Relaxed structures from a DFT study of interstitial Si in CaSi (Cmcm)

They can include metastable forms and reference structures, such as a clean host or a free molecule. Learned potentials proposed many of the starting structures, and made any amorphous part.

A periodic cell (Ca48Si49), relaxed in r2SCAN:
97
Lattice="-9.0873 -10.6957 0 9.0873 -10.6957 0 -9.0873 0 11.703" pbc="T T T"
Ca -4.434 -9.218 0.899
Ca -0.098 -9.218 0.909
Ca 0.018 -19.907 0.978
Si -4.56 -16.825 0.984
Si 0.018 -16.823 0.983
Ca -2.272 -14.692 0.991
Ca 2.239 -14.546 1.007
Si -6.811 -11.416 0.991
Si 2.269 -11.417 0.991
Si 6.816 -11.383 0.982
Ca 4.528 -9.211 0.978
Si -4.567 -5.953 0.985
Si 0.022 -5.952 0.986
Ca 2.305 -3.852 1.008
Si -2.269 -11.759 1.141
Ca -2.271 -3.738 1.054
Ca -2.271 -6.833 2.791
Si -2.27 -20.637 2.94
Si -4.548 -15.359 2.941
Si 0.006 -15.359 2.941
Ca -9.075 -12.142 2.935
Ca 4.534 -12.143 2.935
Si -2.27 -10.037 2.895
Si -6.8 -9.936 2.919
Si 2.261 -9.937 2.92
Ca -6.789 -6.83 2.917
Ca 2.247 -6.83 2.918
Ca -2.271 -17.542 2.958
Ca -4.571 -12.209 2.961
Ca 0.031 -12.21 2.962
Si -4.559 -4.541 2.96
Si 0.018 -4.54 2.96
Ca -4.532 -9.209 4.847
Ca -0.009 -9.209 4.848
Si -4.541 -6.092 4.84
Si -0.001 -6.092 4.84
Ca -4.532 -19.905 4.903
Si -4.541 -16.788 4.91
Si -0.001 -16.788 4.911
Ca -6.814 -14.558 4.875
Ca -2.271 -14.569 4.859
Si -11.358 -11.437 4.866
Si -6.814 -11.398 4.874
Si -2.271 -11.437 4.884
Si 2.273 -11.398 4.876
Ca -9.096 -9.21 4.902
Ca -6.814 -3.863 4.875
Ca -2.271 -3.873 4.891
Ca -6.789 -17.526 6.833
Si -9.081 -15.359 6.809
Si -4.559 -15.237 6.791
Ca -9.057 -12.21 6.788
Ca -4.554 -12.143 6.815
Ca 0.012 -12.142 6.815
Si -6.826 -9.937 6.83
Si -2.27 -9.942 6.81
Si 2.287 -9.936 6.831
Ca -6.84 -6.83 6.832
Ca -2.271 -6.846 6.792
Si -4.549 -4.663 6.809
Si -9.07 -4.54 6.79
Ca -4.571 -1.513 6.789
Si -11.357 -10.037 6.855
Ca -2.271 -17.529 6.96
Si -11.357 -11.759 8.608
Ca -6.848 -14.546 8.743
Ca -2.271 -14.434 8.696
Ca -6.783 -3.852 8.742
Si -9.069 -16.823 8.767
Si -4.567 -16.649 8.765
Ca -11.359 -14.693 8.759
Si -6.818 -11.417 8.759
Si -2.271 -11.383 8.768
Ca -9.185 -9.218 8.84
Ca -4.559 -9.211 8.772
Ca 0.018 -9.211 8.772
Si -4.561 -6.129 8.766
Si -9.065 -5.952 8.764
Si -6.811 -0.72 8.759
Ca -13.522 -9.218 8.85
Ca -11.358 -17.558 10.726
Ca -6.76 -17.517 10.727
Si -9.083 -15.377 10.726
Si -4.644 -15.156 10.726
Ca -13.785 -12.351 10.726
Ca -8.941 -12.341 10.726
Ca -4.557 -12.125 10.726
Si -11.375 -10.794 10.726
Si -15.864 -9.962 10.726
Si -6.848 -9.963 10.726
Si -2.27 -9.936 10.726
Si -11.336 -8.62 10.725
Ca -6.873 -6.824 10.726
Ca -11.361 -6.123 10.727
Si -4.548 -4.685 10.726
Si -8.987 -4.461 10.726
Ca -9.072 -1.429 10.727

A periodic cell (Ca48Si49), relaxed in r2SCAN:
97
Lattice="-9.0873 -10.6957 0 9.0873 -10.6957 0 -9.0873 0 11.703" pbc="T T T"
Ca 0.057 -19.926 0.975
Si -4.5 -16.782 0.975
Si 0.163 -16.84 0.975
Ca -2.241 -14.559 0.975
Ca 2.272 -14.626 0.975
Si -6.815 -11.405 0.975
Si -2.275 -11.43 0.975
Si 2.272 -11.438 0.975
Si 6.819 -11.43 0.975
Ca -4.601 -9.23 0.975
Ca -0.007 -9.209 0.975
Ca 4.551 -9.209 0.975
Si -6.815 -7.33 0.975
Si -4.707 -6.144 0.975
Si -0.044 -6.087 0.975
Ca -2.303 -3.864 0.975
Ca 2.272 -3.856 0.975
Si -2.27 -20.655 2.924
Ca -2.226 -17.53 2.926
Si -4.533 -15.302 2.907
Ca -9.077 -12.168 2.926
Ca -4.554 -12.167 2.926
Ca 0.008 -12.179 2.922
Ca 4.536 -12.179 2.922
Si -2.273 -9.959 2.924
Si 2.272 -9.956 2.915
Ca -2.317 -6.834 2.926
Ca 2.272 -6.82 2.903
Si -0.01 -4.606 2.907
Si 0.012 -15.323 2.954
Si -6.815 -9.978 3.015
Si -4.555 -4.628 2.954
Ca -6.815 -6.869 3.516
Si -4.527 -16.766 4.848
Ca -6.815 -14.565 4.849
Si -0.016 -6.07 4.848
Ca -4.539 -19.91 4.866
Ca -2.266 -14.549 4.859
Si -6.815 -11.516 4.924
Si -11.363 -11.431 4.868
Si -2.268 -11.431 4.868
Si 2.272 -11.414 4.862
Ca -9.097 -9.248 4.907
Ca -4.533 -9.248 4.907
Ca -0.004 -9.214 4.866
Ca -2.277 -3.854 4.86
Ca -6.815 -3.82 4.919
Si -0.064 -16.747 4.965
Si -4.479 -6.051 4.965
Ca -6.815 -17.501 6.724
Ca -2.272 -17.528 6.826
Si -9.102 -15.279 6.779
Si -4.528 -15.279 6.779
Ca -9.089 -12.182 6.833
Ca -4.541 -12.182 6.833
Ca -0.002 -12.182 6.819
Si -11.359 -9.969 6.826
Si -6.815 -9.972 6.822
Si -2.272 -9.969 6.826
Si 2.272 -9.972 6.831
Ca -2.272 -6.832 6.826
Ca -4.541 -1.486 6.819
Ca -6.815 -6.805 6.928
Si -9.102 -4.583 6.874
Si -4.528 -4.583 6.874
Si -9.151 -16.747 8.688
Si -4.479 -16.747 8.688
Ca -6.815 -14.516 8.734
Ca -13.62 -9.248 8.745
Ca -0.01 -9.248 8.745
Si -6.815 -0.82 8.729
Ca -11.354 -14.549 8.793
Ca -2.277 -14.549 8.793
Si -11.355 -11.431 8.784
Si -6.815 -11.413 8.79
Si -2.275 -11.431 8.784
Ca -9.091 -9.214 8.786
Ca -4.54 -9.214 8.786
Si -9.103 -6.07 8.805
Si -4.527 -6.07 8.805
Ca -6.815 -3.87 8.804
Ca -6.815 -17.565 10.137
Si -15.903 -9.978 10.638
Ca -11.313 -17.53 10.727
Si -9.075 -15.323 10.698
Si -4.555 -15.323 10.698
Ca -13.641 -12.168 10.726
Ca -9.079 -12.179 10.73
Ca -4.551 -12.179 10.73
Si -11.36 -9.959 10.729
Si -6.815 -9.956 10.737
Si -2.27 -9.959 10.729
Ca -11.404 -6.834 10.727
Ca -6.815 -6.82 10.749
Si -9.097 -4.606 10.745
Si -4.533 -4.606 10.745
Ca -9.077 -1.472 10.726

A periodic cell (Ca48Si49), relaxed in r2SCAN:
97
Lattice="-9.0873 -10.6957 0 9.0873 -10.6957 0 -9.0873 0 11.703" pbc="T T T"
Ca -1.019 -19.388 0.974
Si -4.537 -16.814 0.974
Si -0.059 -16.622 0.974
Ca 2.258 -14.573 0.974
Ca -2.301 -14.544 0.974
Si -6.534 -11.606 0.973
Si -2.202 -11.426 0.974
Si 2.251 -11.43 0.974
Si 6.736 -11.432 0.974
Si -7.588 -9.461 0.971
Ca -4.469 -9.237 0.974
Ca 0.017 -9.211 0.974
Ca 4.46 -9.233 0.974
Si -4.547 -6.081 0.974
Si 0.002 -6.075 0.974
Ca 2.267 -3.896 0.974
Ca -2.271 -3.844 0.974
Ca -9.02 -11.995 2.785
Ca -6.871 -6.948 2.814
Si -4.563 -15.326 2.928
Ca 0.017 -12.166 2.943
Ca 4.498 -12.2 2.938
Si -2.209 -9.968 2.935
Si 2.256 -9.969 2.939
Ca -2.265 -6.822 2.92
Ca 2.26 -6.828 2.935
Si -4.553 -4.623 2.919
Si -0.005 -4.594 2.916
Si -2.407 -20.702 3.004
Ca -2.349 -17.417 3.048
Si -0.022 -15.247 2.957
Ca -4.43 -12.225 2.972
Si -6.49 -10.004 3.026
Ca -9.054 -9.228 4.832
Ca -4.585 -19.909 4.903
Si -4.575 -16.768 4.914
Si -0.011 -16.781 4.856
Ca -6.83 -14.569 4.867
Ca -2.276 -14.543 4.917
Si -11.357 -11.469 4.888
Si -6.798 -11.506 4.888
Si -2.23 -11.42 4.902
Si 2.273 -11.431 4.895
Ca -4.467 -9.193 4.915
Ca 0.017 -9.214 4.901
Si -4.553 -6.084 4.859
Si -0.002 -6.079 4.872
Ca -6.825 -3.883 4.865
Ca -2.262 -3.862 4.853
Ca -2.273 -17.518 6.831
Si -9.09 -15.324 6.827
Ca -9.068 -12.187 6.798
Ca -4.541 -12.187 6.824
Si -11.339 -9.96 6.795
Si -6.812 -9.97 6.794
Ca -6.822 -6.841 6.784
Ca -2.273 -6.823 6.82
Si -9.09 -4.628 6.824
Si -4.551 -4.604 6.798
Ca -4.541 -1.491 6.826
Ca -6.822 -17.537 6.866
Si -4.551 -15.3 6.853
Ca 0.019 -12.187 6.852
Si -2.252 -9.959 6.855
Si 2.275 -9.969 6.856
Ca -11.363 -14.543 8.733
Si -11.317 -11.42 8.749
Ca -13.554 -9.192 8.734
Ca -9.071 -9.215 8.749
Ca -4.586 -9.213 8.747
Si -4.575 -6.073 8.737
Si -9.099 -16.781 8.794
Si -4.553 -16.78 8.792
Ca -6.825 -14.579 8.786
Ca -2.262 -14.558 8.797
Si -2.269 -11.468 8.762
Si -6.815 -11.431 8.755
Ca 0.034 -9.228 8.818
Si -9.09 -6.079 8.778
Ca -6.83 -3.873 8.784
Si -6.799 -0.81 8.762
Ca -11.436 -17.418 10.603
Si -15.574 -10.006 10.624
Si -2.407 -10.005 10.646
Si -4.553 -15.318 10.731
Si -9.109 -15.248 10.693
Ca -13.516 -12.226 10.678
Ca -9.07 -12.166 10.707
Ca -4.589 -12.2 10.713
Si -11.296 -9.968 10.715
Si -6.831 -9.969 10.712
Ca -11.352 -6.822 10.73
Ca -6.827 -6.828 10.716
Si -9.092 -4.594 10.735
Si -4.563 -4.631 10.723
Ca -6.871 -17.644 10.837
Ca -9.02 -1.298 10.866

A periodic cell (Ca48Si49), relaxed in r2SCAN:
97
Lattice="-9.0873 -10.6957 0 9.0873 -10.6957 0 -9.0873 0 11.703" pbc="T T T"
Ca -0.016 -19.893 0.946
Si 0.002 -16.748 0.95
Si -6.857 -11.366 0.931
Si 6.687 -11.367 0.896
Ca -4.527 -9.215 0.936
Ca -2.334 -3.936 0.917
Si -4.546 -16.755 0.983
Ca -2.27 -14.553 0.98
Ca 2.272 -14.559 0.954
Si -2.274 -11.448 0.987
Si 2.255 -11.418 0.997
Ca -0.013 -9.23 0.993
Ca 4.501 -9.175 0.984
Si -4.561 -6.08 0.956
Si -0.02 -6.141 0.968
Ca 2.245 -3.782 1.095
Ca -9.541 -12.42 2.654
Si -6.783 -9.78 2.74
Si -2.316 -20.647 2.902
Ca -2.254 -17.538 2.913
Si -4.526 -15.321 2.945
Si 0.008 -15.312 2.922
Ca 0.002 -12.187 2.935
Ca 4.513 -12.179 2.912
Si -2.276 -9.984 2.949
Si 2.255 -9.977 2.943
Ca -2.316 -6.872 2.936
Ca -6.817 -6.806 2.913
Ca 2.265 -6.823 2.931
Si -0.056 -4.714 2.91
Si -4.557 -4.625 2.919
Ca -4.558 -12.168 2.986
Si -7.317 -11.758 3.885
Si -11.434 -11.438 4.846
Ca -9 -9.335 4.816
Ca -4.551 -19.919 4.868
Si -4.522 -16.818 4.866
Si 0.01 -16.798 4.87
Ca -2.247 -14.597 4.866
Ca -6.816 -14.531 4.875
Si -2.198 -11.438 4.904
Si 2.271 -11.438 4.875
Ca -4.633 -9.335 4.934
Ca 0.006 -9.223 4.882
Si -4.555 -6.102 4.88
Si -0.023 -6.122 4.883
Ca -6.816 -3.877 4.875
Ca -2.298 -3.901 4.884
Si -6.315 -11.757 5.87
Ca -2.229 -17.568 6.814
Ca -6.81 -17.518 6.819
Si -4.489 -15.41 6.84
Si -9.106 -15.32 6.805
Ca -9.075 -12.167 6.764
Ca 0.029 -12.179 6.838
Si -11.356 -9.984 6.801
Si -2.229 -9.951 6.848
Si 2.287 -9.977 6.807
Ca -6.815 -6.805 6.838
Ca -2.291 -6.842 6.836
Si -9.076 -4.625 6.831
Si -4.553 -4.617 6.828
Ca -4.547 -1.491 6.815
Si -6.851 -9.777 7.011
Ca -4.089 -12.422 7.095
Ca -6.79 -14.477 8.655
Si -9.086 -16.755 8.767
Si -4.525 -16.837 8.782
Ca -11.362 -14.552 8.77
Ca -2.211 -14.632 8.833
Si -11.359 -11.448 8.763
Si -6.776 -11.365 8.819
Ca -13.619 -9.23 8.757
Ca -9.106 -9.215 8.815
Ca -4.53 -9.198 8.803
Ca 0.041 -9.175 8.766
Si -9.071 -6.079 8.794
Si -4.547 -6.053 8.8
Ca -6.817 -3.863 8.796
Si -6.8 -0.723 8.753
Si -2.145 -11.367 8.854
Ca -11.36 -17.484 10.726
Ca -6.817 -17.507 10.7
Si -9.078 -15.278 10.703
Si -4.552 -15.313 10.684
Ca -13.655 -12.166 10.735
Ca -9.065 -12.166 10.718
Ca -4.575 -12.156 10.738
Si -11.36 -9.989 10.727
Si -15.892 -9.931 10.654
Si -2.273 -9.87 10.726
Ca -11.36 -6.864 10.727
Si -4.554 -4.582 10.75
Ca -9.057 -1.46 10.715
Si -6.828 -9.931 10.8
Ca -6.815 -6.812 10.753
Si -9.08 -4.617 10.769

A periodic cell (Ca48Si49), relaxed in r2SCAN:
97
Lattice="-9.0873 -10.6957 0 9.0873 -10.6957 0 -9.0873 0 11.703" pbc="T T T"
Si -4.557 -16.811 0.946
Si 2.354 -11.431 0.926
Ca -0.08 -9.327 0.896
Ca 4.559 -9.216 0.948
Si -0.002 -6.094 0.95
Ca 2.254 -3.894 0.946
Ca 0.002 -19.912 0.962
Si 0.031 -16.811 0.964
Ca 2.306 -14.59 0.964
Ca -2.263 -14.524 0.955
Si -6.881 -11.431 0.984
Si 6.824 -11.431 0.955
Ca -4.447 -9.328 1.014
Si -4.525 -6.095 0.96
Ca -2.264 -3.869 0.955
Si -2.765 -11.75 1.948
Ca -0.004 -12.16 2.844
Si -2.279 -20.666 2.887
Ca -2.269 -17.511 2.899
Si -4.591 -15.402 2.92
Si 0.026 -15.313 2.885
Ca -9.108 -12.172 2.918
Ca 4.555 -12.18 2.895
Si 2.276 -9.976 2.881
Si -6.851 -9.944 2.928
Ca 2.236 -6.865 2.894
Ca -6.789 -6.835 2.917
Ca -2.265 -6.798 2.917
Si -4.527 -4.609 2.908
Si -0.004 -4.618 2.911
Si -2.229 -9.771 3.09
Ca -4.99 -12.414 3.176
Ca -2.29 -14.47 4.735
Ca -4.548 -19.918 4.837
Si 0.007 -16.747 4.847
Si -11.367 -11.411 4.833
Si 2.279 -11.44 4.843
Ca -9.121 -9.168 4.846
Ca -6.805 -3.85 4.85
Si -4.555 -16.83 4.862
Ca -6.869 -14.625 4.913
Si -6.935 -11.36 4.934
Si -2.304 -11.358 4.899
Ca -4.55 -9.191 4.883
Ca 0.026 -9.208 4.895
Si -0.009 -6.072 4.874
Si -4.533 -6.045 4.88
Ca -2.262 -3.856 4.876
Si -11.362 -9.924 6.733
Ca -6.807 -17.552 6.806
Ca -2.263 -17.5 6.78
Si -9.087 -15.306 6.849
Si -4.527 -15.306 6.764
Ca -0.015 -12.159 6.798
Ca -9.11 -12.149 6.795
Ca -4.505 -12.148 6.818
Si 2.28 -9.981 6.806
Si -6.807 -9.863 6.806
Ca -6.807 -6.781 6.806
Ca -2.265 -6.804 6.833
Si -9.088 -4.575 6.783
Si -4.526 -4.575 6.83
Ca -4.512 -1.464 6.815
Si -2.252 -9.924 6.88
Si -4.518 -16.768 8.739
Ca -6.746 -14.625 8.7
Ca -2.265 -14.552 8.737
Si -11.31 -11.358 8.714
Si -6.68 -11.36 8.679
Ca -13.64 -9.208 8.718
Ca -9.064 -9.191 8.73
Si -9.082 -6.045 8.733
Si -9.059 -16.83 8.751
Si -2.247 -11.411 8.78
Ca -4.494 -9.168 8.767
Ca 0.021 -9.222 8.776
Si -4.534 -6.052 8.766
Ca -6.81 -3.85 8.763
Si -6.806 -0.745 8.77
Ca -11.324 -14.47 8.878
Ca -8.624 -12.414 10.437
Si -11.385 -9.771 10.523
Ca -6.764 -17.56 10.719
Ca -11.345 -17.511 10.714
Si -9.024 -15.402 10.693
Si -4.523 -15.314 10.702
Ca -4.506 -12.172 10.695
Si -15.891 -9.976 10.732
Si -2.248 -9.97 10.726
Si -6.764 -9.944 10.685
Ca -11.349 -6.798 10.696
Ca -6.825 -6.835 10.697
Si -9.088 -4.609 10.705
Si -4.553 -4.617 10.728
Ca -9.082 -1.484 10.718
Ca -13.61 -12.16 10.769
Si -10.85 -11.75 11.666

A periodic cell (Ca48Si49), relaxed in r2SCAN:
97
Lattice="-9.0873 -10.6957 0 9.0873 -10.6957 0 -9.0873 0 11.703" pbc="T T T"
Ca 2.245 -14.477 0.841
Ca -0.013 -19.925 0.942
Si -6.832 -11.418 0.939
Si 6.814 -11.447 0.948
Si -4.561 -16.774 0.98
Si -0.02 -16.837 0.968
Ca -2.334 -14.631 1.019
Si -2.4 -11.367 1.039
Si 2.231 -11.365 1.005
Ca -4.586 -9.174 0.951
Ca -0.015 -9.197 0.989
Ca 4.561 -9.214 1
Si -4.546 -6.059 0.953
Si 0.002 -6.052 0.986
Ca -2.27 -3.856 0.955
Ca 2.272 -3.863 0.981
Si -6.827 -9.931 2.839
Si -2.272 -20.684 2.912
Ca -2.272 -17.559 2.912
Si 0.007 -15.312 2.87
Ca -9.064 -12.166 2.92
Ca -4.575 -12.155 2.901
Ca 0.03 -12.155 2.923
Ca 4.52 -12.166 2.904
Si -2.272 -9.87 2.912
Ca -6.815 -6.811 2.885
Ca -2.272 -6.788 2.912
Ca 2.27 -6.811 2.939
Si -4.554 -4.582 2.889
Si 0.009 -4.582 2.935
Si -4.552 -15.312 2.954
Si 2.283 -9.931 2.985
Si 0.016 -16.774 4.844
Ca -2.211 -14.631 4.805
Si -6.776 -11.365 4.82
Si -2.145 -11.367 4.785
Ca -9.105 -9.215 4.823
Ca -4.529 -9.197 4.835
Si -4.547 -6.052 4.838
Ca -6.817 -3.863 4.843
Ca -4.532 -19.925 4.881
Si -4.525 -16.837 4.856
Si -11.358 -11.447 4.876
Si 2.288 -11.418 4.885
Ca 0.041 -9.174 4.872
Si 0.001 -6.059 4.871
Ca -2.275 -3.856 4.869
Ca -6.79 -14.477 4.983
Ca -4.089 -12.421 6.543
Si -6.85 -9.778 6.628
Ca -2.229 -17.567 6.825
Ca -6.81 -17.518 6.819
Si -4.489 -15.409 6.799
Si -9.105 -15.32 6.834
Ca 0.029 -12.178 6.801
Si -11.356 -9.983 6.837
Si -2.229 -9.951 6.79
Si 2.287 -9.977 6.832
Ca -6.815 -6.805 6.801
Ca -2.291 -6.842 6.802
Si -9.075 -4.625 6.808
Si -4.553 -4.616 6.81
Ca -4.547 -1.491 6.823
Ca -9.075 -12.167 6.874
Si -6.314 -11.757 7.771
Si -2.198 -11.437 8.734
Ca -4.632 -9.334 8.704
Si -9.11 -16.818 8.755
Si -4.522 -16.818 8.772
Ca -11.385 -14.597 8.754
Ca -2.247 -14.597 8.773
Ca -6.816 -14.53 8.763
Si -11.434 -11.437 8.793
Ca -9 -9.334 8.823
Ca -13.638 -9.223 8.77
Ca 0.006 -9.223 8.757
Si -9.077 -6.101 8.769
Si -4.555 -6.101 8.758
Ca -6.816 -3.876 8.763
Si -6.816 -0.742 8.763
Si -7.318 -11.757 9.755
Ca -11.403 -17.567 10.702
Ca -6.822 -17.518 10.708
Si -9.143 -15.409 10.728
Si -4.526 -15.32 10.693
Ca -13.661 -12.179 10.726
Ca -4.557 -12.167 10.653
Si -15.919 -9.977 10.695
Si -11.403 -9.951 10.737
Si -2.276 -9.983 10.69
Ca -11.341 -6.842 10.725
Ca -6.817 -6.805 10.726
Si -9.079 -4.616 10.717
Si -4.556 -4.625 10.719
Ca -9.085 -1.491 10.704
Si -6.782 -9.778 10.898
Ca -9.543 -12.42 10.984

A periodic cell (Ca48Si49), relaxed in r2SCAN:
97
Lattice="-9.0873 -10.6957 0 9.0873 -10.6957 0 -9.0873 0 11.703" pbc="T T T"
Ca 0.047 -19.926 0.968
Si -4.552 -16.812 0.969
Si 0.028 -16.786 0.968
Ca -2.266 -14.623 0.968
Ca 2.11 -14.401 0.968
Si -6.925 -11.593 0.968
Si -2.181 -11.592 0.968
Si 2.258 -11.369 0.968
Si 6.81 -11.37 0.968
Ca -4.553 -9.93 0.968
Ca -0.066 -9.23 0.968
Ca 4.535 -9.191 0.969
Si -4.547 -7.432 0.966
Si -0.043 -6.09 0.968
Si -4.557 -5.258 0.968
Ca 2.249 -3.928 0.968
Ca -2.132 -3.709 0.968
Ca -6.719 -6.834 2.848
Ca -2.383 -6.835 2.85
Si -2.263 -20.62 2.928
Ca -2.263 -17.537 2.923
Si -4.552 -15.365 2.927
Si -0.005 -15.332 2.936
Ca 4.534 -12.055 2.936
Si -6.847 -10.101 2.93
Si -2.259 -10.1 2.931
Si 2.245 -9.924 2.928
Ca 2.246 -6.841 2.923
Si -0.013 -4.636 2.936
Ca -4.552 -12.315 2.999
Ca -9.129 -12.202 2.952
Ca 0.023 -12.201 2.953
Si -4.553 -4.294 3.087
Ca -4.553 -9.219 4.736
Si -4.552 -6.016 4.84
Ca -4.553 -19.902 4.903
Si -4.552 -16.806 4.885
Si 0.005 -16.812 4.864
Ca -6.836 -14.606 4.88
Ca -2.269 -14.606 4.88
Si -6.841 -11.512 4.905
Si -2.264 -11.512 4.905
Si -11.363 -11.389 4.886
Si 2.257 -11.389 4.886
Ca -9.07 -9.223 4.862
Ca -0.035 -9.222 4.863
Si -0.022 -6.116 4.865
Ca -6.853 -3.843 4.906
Ca -2.252 -3.843 4.906
Ca -6.814 -17.539 6.848
Ca -2.29 -17.539 6.847
Si -9.097 -15.35 6.82
Si -4.553 -15.311 6.811
Ca -9.096 -12.19 6.82
Ca -4.553 -12.179 6.836
Ca -0.009 -12.19 6.82
Si -6.822 -9.961 6.785
Si -2.283 -9.961 6.785
Ca -6.814 -6.843 6.792
Ca -2.291 -6.843 6.792
Si -9.096 -4.654 6.819
Si -4.553 -4.615 6.829
Ca -4.553 -1.483 6.804
Si -11.37 -9.961 6.855
Si 2.264 -9.961 6.855
Ca -6.854 -14.539 8.733
Ca -2.251 -14.539 8.733
Si -11.351 -11.512 8.735
Ca -4.553 -9.206 8.737
Si -6.841 -0.816 8.735
Si -9.084 -16.812 8.775
Si -4.553 -16.711 8.8
Ca -11.357 -14.606 8.759
Si -6.83 -11.389 8.754
Si -2.276 -11.39 8.754
Ca -9.121 -9.222 8.777
Ca 0.016 -9.223 8.778
Si -9.108 -6.116 8.775
Si -4.552 -6.111 8.755
Ca -6.835 -3.91 8.76
Ca -13.64 -9.219 8.904
Si -4.553 -14.989 10.553
Ca -13.639 -12.315 10.64
Ca -11.351 -17.537 10.717
Si -9.092 -15.332 10.703
Ca -9.064 -12.201 10.687
Ca -4.553 -12.056 10.704
Si -15.935 -10.101 10.709
Si -11.345 -10.1 10.709
Si -6.842 -9.924 10.711
Si -2.264 -9.925 10.711
Ca -6.841 -6.841 10.717
Si -4.552 -4.67 10.713
Si -9.1 -4.636 10.703
Ca -9.129 -1.506 10.688
Ca -6.72 -17.53 10.791
Ca -11.47 -6.835 10.789

A periodic cell (Ca48Si49), relaxed in r2SCAN:
97
Lattice="-9.0873 -10.6957 0 9.0873 -10.6957 0 -9.0873 0 11.703" pbc="T T T"
Si -7.322 -9.636 0.025
Ca -4.562 -9.225 0.922
Si -4.561 -16.767 0.989
Si -0.06 -16.679 0.998
Ca 2.261 -14.57 0.977
Ca -2.32 -14.52 0.972
Si -2.28 -11.409 0.959
Si 2.251 -11.415 0.965
Si 6.767 -11.441 1.006
Ca -0.002 -9.205 0.973
Ca 4.509 -9.213 0.996
Si -4.531 -6.072 0.963
Si 0.004 -6.08 0.986
Ca -2.258 -3.854 0.995
Ca 2.265 -3.891 0.995
Si -6.786 -11.614 1.168
Ca -0.459 -19.668 1.254
Ca -6.847 -6.914 2.813
Si -0.024 -15.251 2.94
Ca -0.018 -12.162 2.915
Ca 4.497 -12.217 2.924
Si 2.25 -9.974 2.911
Si -2.278 -9.944 2.921
Ca -2.275 -6.84 2.928
Si -4.55 -4.637 2.925
Si -2.404 -20.721 3.012
Ca -2.338 -17.456 2.991
Si -4.566 -15.313 2.952
Ca -9.107 -12.194 2.962
Ca -4.53 -12.177 2.973
Si -6.861 -10.027 2.978
Ca 2.268 -6.833 2.954
Si -0.002 -4.644 2.958
Si 0.003 -16.775 4.842
Si 2.256 -11.461 4.811
Ca -4.579 -19.932 4.873
Si -4.556 -16.775 4.927
Ca -6.821 -14.58 4.911
Ca -2.277 -14.528 4.884
Si -11.364 -11.522 4.885
Si -2.276 -11.403 4.885
Ca -9.062 -9.236 4.896
Ca -4.572 -9.226 4.877
Ca 0.018 -9.226 4.893
Si -4.558 -6.114 4.861
Si 0.005 -6.114 4.908
Ca -6.82 -3.885 4.858
Ca -2.277 -3.908 4.885
Si -6.809 -11.461 4.958
Ca -2.215 -17.456 6.778
Si -9.091 -15.333 6.844
Si -4.529 -15.251 6.829
Ca -9.051 -12.217 6.845
Ca -0.023 -12.177 6.796
Si -11.237 -10.025 6.757
Si 2.307 -10.027 6.791
Si -2.276 -9.944 6.848
Ca -6.821 -6.833 6.815
Ca -2.279 -6.839 6.841
Si -9.075 -4.617 6.816
Si -4.551 -4.644 6.811
Ca -4.534 -1.498 6.808
Ca -4.536 -12.162 6.854
Si -6.804 -9.974 6.858
Ca -6.794 -17.61 6.956
Ca -13.181 -8.972 8.515
Si -6.855 -0.917 8.601
Si -9.11 -16.767 8.806
Si -4.493 -16.678 8.771
Ca -6.815 -14.569 8.792
Ca -11.382 -14.55 8.774
Ca -2.233 -14.52 8.797
Si -11.32 -11.441 8.763
Si -6.805 -11.415 8.804
Si -2.273 -11.409 8.81
Ca -9.063 -9.213 8.773
Ca -4.552 -9.205 8.796
Ca 0.008 -9.225 8.847
Si -9.08 -6.071 8.78
Si -4.557 -6.08 8.783
Ca -6.819 -3.891 8.774
Si -15.407 -9.634 9.743
Ca -6.82 -17.557 10.736
Ca -11.39 -17.491 10.727
Si -9.114 -15.27 10.728
Si -4.526 -15.27 10.745
Ca -9.086 -12.169 10.729
Ca -4.555 -12.169 10.743
Ca -13.725 -12.057 10.677
Si -11.29 -9.954 10.707
Si -6.821 -9.954 10.736
Ca -11.338 -6.795 10.745
Ca -6.82 -6.82 10.736
Si -9.082 -4.595 10.741
Si -4.559 -4.595 10.731
Si -2.351 -9.954 10.765
Ca -9.004 -1.362 10.795
